Relaxed structures: W(110) on Nb2C(0001) (anti-CdI2 structure)

The metal film is strained to fit the substrate, and the learned potential PET-MAD placed it. DFT then relaxed the substrate's upper half and the film's two nearest planes, with the rest of the film rigid.

The substrate's slab alone (10 C and 20 Nb atoms), relaxed in r2SCAN+rVV10:
30
Lattice="0 5.416 0 -7.8173 -2.708 0 0 0 27.6618" pbc="T T F"
Nb -6.254 -1.805 5.5
Nb -4.691 0.903 5.5
Nb -1.563 0.903 5.5
Nb -3.127 3.611 5.5
Nb 0 3.611 5.5
C -6.254 0 6.696
C -3.127 0 6.696
C 0 0 6.696
C -4.69 2.708 6.696
C -1.563 2.708 6.696
Nb -4.69 -0.903 7.938
Nb -6.254 1.805 7.938
Nb -3.127 1.805 7.938
Nb 0 1.805 7.938
Nb -1.563 4.513 7.938
Nb -6.25 -1.804 10.459
Nb -7.813 0.904 10.459
Nb -4.686 0.904 10.459
Nb -1.559 0.904 10.459
Nb -3.123 3.612 10.459
C -7.813 -2.705 11.699
C -6.249 0.003 11.699
C -3.122 0.003 11.699
C -4.686 2.711 11.699
C -1.559 2.711 11.699
Nb -7.813 -0.9 12.896
Nb -4.686 -0.9 12.896
Nb -6.249 1.808 12.896
Nb -3.122 1.808 12.896
Nb -1.559 4.516 12.896

The strained film alone (24 W atoms), relaxed in r2SCAN+rVV10:
24
Lattice="0 5.416 0 -7.8173 -2.708 0 0 0 27.6618" pbc="T T F"
W -6.357 -0.871 15.221
W -3.751 0.032 15.221
W -1.145 0.934 15.221
W -6.357 1.837 15.221
W -3.751 2.739 15.221
W -1.145 3.642 15.221
W -7.666 0.037 17.385
W -5.061 0.94 17.385
W -2.455 1.843 17.385
W -7.666 2.745 17.385
W -5.061 3.648 17.385
W -2.455 4.55 17.385
W -6.365 -0.866 19.619
W -3.759 0.037 19.619
W -1.153 0.939 19.619
W -6.365 1.842 19.619
W -3.759 2.745 19.619
W -1.153 3.647 19.619
W -7.667 0.037 21.854
W -5.062 0.939 21.854
W -2.456 1.842 21.854
W -7.667 2.745 21.854
W -5.062 3.648 21.854
W -2.456 4.55 21.854
